Relaxed point defects in Au2GaIn (P21/m)

Each is one defect in a periodic cell, named by the atoms that it adds and removes. Nearby atoms may have rearranged, and its site needn't be the most stable one. Unless it was free, the lattice is the bulk crystal's, which may come from another functional.

One Ga vacancy (Au24Ga11In12), relaxed in r2SCAN+rVV10:
47
Lattice="6.4948 -3.7083 -6.0246 -0.1119 7.4165 -6.2466 6.7187 3.7083 6.4687" pbc="T T T"
Ga 5.257 2.856 -9.563
Au 6.623 3.117 -7.392
Au 6.592 6.184 -7.383
Au 6.564 -0.844 -7.266
In 4.5 0.989 -6.761
In 4.331 4.634 -6.726
In 8.514 6.459 -5.356
In 1.889 6.574 -5.44
In 8.523 2.754 -5.333
In 8.548 -1.024 -5.231
Au 6.343 -2.749 -4.904
Au 6.427 4.601 -4.804
Au 6.449 0.868 -4.742
Au 3.526 0.923 -4.072
Au 3.453 4.647 -4.069
Au 3.559 8.311 -4.122
Au 10.063 0.929 -3.868
Au 10.085 4.655 -3.899
Au 10.049 8.312 -3.91
Ga 5.31 -1.025 -3.288
Ga 5.334 2.765 -3.293
Ga 5.355 6.477 -3.317
Ga 11.918 2.808 -3.065
Ga 1.122 4.786 -2.668
Ga 7.749 4.613 -2.513
Ga 7.774 8.316 -2.46
Ga 7.739 0.806 -2.428
Au 2.989 6.564 -1.957
Au 2.953 -0.921 -1.914
Au 2.99 2.794 -1.893
Au 9.538 -1.051 -1.776
Au 9.586 2.805 -1.728
Au 9.607 6.457 -1.713
Au 6.672 2.736 -1.003
Au 6.644 6.451 -0.999
Au 6.64 10.204 -1.026
In 4.624 0.858 -0.548
In 4.518 4.627 -0.5
In 4.538 8.341 -0.52
In 11.079 0.911 -0.375
In 8.696 2.836 0.942
In 8.664 6.488 0.973
Au 6.601 0.961 1.481
Au 6.537 4.646 1.478
Au 6.536 8.35 1.46
Ga 5.408 2.793 2.947
Ga 7.876 4.676 3.768
